Relaxed crystal structures

Ba2CuTeO6 (I4/mmm), relaxed in r2SCAN:
{"group": "I4/mmm", "cell": {"a": 5.588, "c": 8.729}, "sites": [["Ba", "4d", 0, 0.5, 0.25], ["Cu", "2a", 0, 0, 0], ["Te", "2b", 0, 0, 0.5], ["O", "4e", 0, 0, 0.2813], ["O", "8h", 0.2524, 0.2524, 0]]}
